Relaxed point defects in CoGaGe2 (Cmcm)

Each is one defect in a periodic cell, named by the atoms that it adds and removes. Nearby atoms may have rearranged, and its site needn't be the most stable one. Unless it was free, the lattice is the bulk crystal's, which may come from another functional.

Si in place of one Co atom (Co15Ga16Ge32Si, net moment 1.9 μB), relaxed in r2SCAN:
64
Lattice="7.3707 0 -7.6012 -7.3707 -8.4904 0 -14.7414 -16.9809 -15.2024" pbc="T T T"
Si -14.738 -23.82 -20.901
Ga -12.7 -21.747 -20.902
Ge -16.657 -24.251 -19.275
Ge -11.043 -19.986 -19.345
Ge -14.737 -22.372 -18.576
Ge -9.205 -18.206 -18.646
Ga -7.368 -16.366 -17.154
Co -16.581 -23.035 -17.099
Ga -12.887 -20.604 -17.113
Co -11.053 -18.847 -17.101
Ga -11.053 -16.395 -17.101
Co -5.523 -14.544 -17.098
Ge -18.397 -22.425 -15.578
Ge -12.9 -18.204 -15.557
Ge -9.208 -18.191 -15.558
Ge -7.367 -13.986 -15.554
Ge -14.737 -20.047 -14.885
Ge -12.818 -15.76 -14.927
Ge -9.22 -15.762 -14.854
Ge -3.692 -11.494 -14.858
Co -16.575 -19.436 -13.3
Ga -14.738 -17.807 -13.301
Ga -11.069 -17.575 -13.3
Co -7.367 -15.159 -13.301
Co -11.031 -15.139 -13.301
Ga -9.193 -13.357 -13.301
Ga -5.539 -13.356 -13.301
Co -5.528 -10.943 -13.3
Ge -12.818 -15.76 -11.674
Ge -9.219 -15.762 -11.748
Ge -7.366 -11.557 -11.716
Ge -3.692 -11.494 -11.743
Ge -7.366 -13.986 -11.047
Ge -11.027 -13.934 -11.024
Ge -5.529 -9.714 -11.044
Ge -1.837 -9.701 -11.044
Co -9.21 -14.545 -9.502
Ga -9.217 -12.115 -9.488
Ga -5.516 -12.114 -9.488
Co -3.681 -10.357 -9.5
Co -7.367 -10.308 -9.506
Ga -3.682 -7.905 -9.5
Co 1.848 -6.053 -9.503
Ga 0.003 -7.875 -9.447
Ge -11.077 -13.934 -7.976
Ge -5.526 -9.7 -7.957
Ge -1.834 -9.716 -7.955
Ge 0.004 -5.391 -8.025
Ge -5.514 -7.272 -7.252
Ge -1.915 -7.271 -7.327
Ge 3.699 -3.005 -7.256
Ge -7.367 -11.493 -7.206
Co -9.238 -10.853 -5.7
Ga -7.367 -9.079 -5.7
Ga -3.665 -9.085 -5.699
Co -3.702 -6.648 -5.7
Ga -2.035 -4.766 -5.7
Co 1.875 -2.363 -5.7
Ge 0.004 -3.002 -4.194
Ge -5.514 -7.272 -4.148
Ge -3.706 -5.443 -3.424
Ge 1.845 -1.21 -3.443
Ga -1.846 -3.625 -1.911
Co 0.004 -1.818 -1.893

Si in place of one Ga atom (Co16Ga15Ge32Si, net moment 1.3 μB), relaxed in r2SCAN:
64
Lattice="7.3707 0 -7.6012 -7.3707 -8.4904 0 -14.7414 -16.9809 -15.2024" pbc="T T T"
Co -14.737 -23.642 -20.902
Ga -12.91 -21.814 -20.902
Ge -16.58 -24.248 -19.353
Ge -11.073 -19.986 -19.355
Ge -9.212 -18.196 -18.659
Ge -14.738 -22.447 -18.644
Co -16.58 -23.044 -17.095
Ga -12.886 -20.609 -17.085
Co -11.053 -18.797 -17.101
Ga -11.052 -16.358 -17.102
Ga -7.369 -16.363 -17.11
Co -5.526 -14.553 -17.095
Ge -9.199 -18.181 -15.563
Ge -18.432 -22.437 -15.548
Ge -12.891 -18.196 -15.543
Ge -7.367 -13.973 -15.533
Ge -12.896 -15.758 -14.851
Ge -9.217 -15.769 -14.852
Ge -14.737 -20.02 -14.842
Ge -3.662 -11.497 -14.848
Co -16.588 -19.407 -13.301
Ga -14.737 -17.594 -13.301
Ga -11.052 -17.582 -13.301
Co -7.365 -15.334 -13.301
Co -11.056 -15.147 -13.301
Ga -9.228 -13.359 -13.3
Ga -5.504 -13.359 -13.301
Co -5.515 -10.917 -13.301
Ge -12.895 -15.758 -11.751
Ge -7.366 -11.531 -11.76
Ge -3.661 -11.496 -11.754
Ge -9.218 -15.769 -11.749
Ge -7.367 -13.975 -11.067
Ge -11.062 -13.945 -11.053
Ge -5.521 -9.705 -11.058
Ge -1.825 -9.69 -11.04
Co -9.21 -14.552 -9.506
Ga -9.219 -12.119 -9.516
Ga -5.515 -12.118 -9.517
Co -7.367 -10.31 -9.513
Co -3.681 -10.307 -9.5
Ga -3.682 -7.868 -9.501
Ga 0.002 -7.873 -9.488
Co 1.845 -6.062 -9.506
Ge -5.536 -9.691 -7.962
Ge 0.004 -5.464 -7.957
Ge -11.043 -13.946 -7.946
Ge -1.842 -9.705 -7.941
Ge -7.366 -11.514 -7.285
Ge -5.516 -7.279 -7.252
Ge -1.838 -7.267 -7.249
Ge 3.67 -3.007 -7.247
Co -9.142 -10.847 -5.7
Si -7.366 -9.208 -5.698
Ga -3.68 -9.092 -5.7
Co -3.677 -6.657 -5.7
Ga -1.823 -4.833 -5.7
Co 1.783 -2.359 -5.7
Ge -5.515 -7.278 -4.146
Ge 0.004 -3.027 -4.115
Ge -3.671 -5.454 -3.452
Ge 1.832 -1.2 -3.439
Ga -1.848 -3.629 -1.883
Co 0.003 -1.82 -1.885

Si in place of one Ge atom (Co16Ga16Ge31Si), relaxed in r2SCAN:
64
Lattice="7.3707 0 -7.6012 -7.3707 -8.4904 0 -14.7414 -16.9809 -15.2024" pbc="T T T"
Co -14.741 -23.629 -20.851
Ga -12.905 -21.843 -20.888
Ge -11.054 -20.001 -19.352
Ge -16.578 -24.237 -19.339
Ge -9.212 -18.189 -18.653
Si -14.741 -22.513 -18.646
Co -16.545 -23.031 -17.142
Ga -12.92 -20.611 -17.121
Co -11.06 -18.795 -17.104
Ga -11.066 -16.362 -17.107
Ga -7.371 -16.364 -17.1
Co -5.567 -14.541 -17.142
Ge -18.416 -22.447 -15.561
Ge -12.901 -18.196 -15.55
Ge -9.216 -18.198 -15.552
Ge -7.371 -13.938 -15.568
Ge -14.741 -20.001 -14.851
Ge -9.208 -15.76 -14.861
Ge -3.687 -11.521 -14.853
Ge -12.902 -15.755 -14.842
Co -16.584 -19.405 -13.301
Ga -14.741 -17.587 -13.296
Ga -11.055 -17.599 -13.304
Co -11.057 -15.163 -13.301
Co -7.371 -15.162 -13.309
Ga -9.212 -13.351 -13.304
Ga -5.53 -13.351 -13.304
Co -5.528 -10.914 -13.301
Ge -9.214 -15.766 -11.753
Ge -3.687 -11.51 -11.751
Ge -12.905 -15.746 -11.738
Ge -7.371 -11.515 -11.749
Ge -7.371 -13.953 -11.055
Ge -11.054 -13.946 -11.055
Ge -5.529 -9.699 -11.052
Ge -1.825 -9.721 -11.062
Co -9.215 -14.551 -9.501
Ga -9.215 -12.114 -9.5
Ga -5.527 -12.114 -9.5
Co -7.371 -10.305 -9.499
Co -3.681 -10.305 -9.502
Ga -3.675 -7.871 -9.506
Ga 0 -7.874 -9.499
Co 1.844 -6.061 -9.501
Ge -11.067 -13.957 -7.959
Ge -5.525 -9.707 -7.951
Ge -1.841 -9.705 -7.949
Ge 0 -5.458 -7.949
Ge -5.534 -7.27 -7.26
Ge 3.687 -3.031 -7.252
Ge -7.371 -11.515 -7.25
Ge -1.839 -7.265 -7.241
Co -9.204 -10.927 -5.696
Ga -7.371 -9.119 -5.682
Ga -3.686 -9.108 -5.703
Co -3.685 -6.672 -5.7
Ga -1.836 -4.863 -5.685
Co 1.834 -2.437 -5.696
Ge -5.528 -7.276 -4.152
Ge 0 -3.125 -4.131
Ge -3.687 -5.455 -3.454
Ge 1.825 -1.23 -3.461
Ga -1.821 -3.63 -1.919
Co 0 -1.818 -1.899
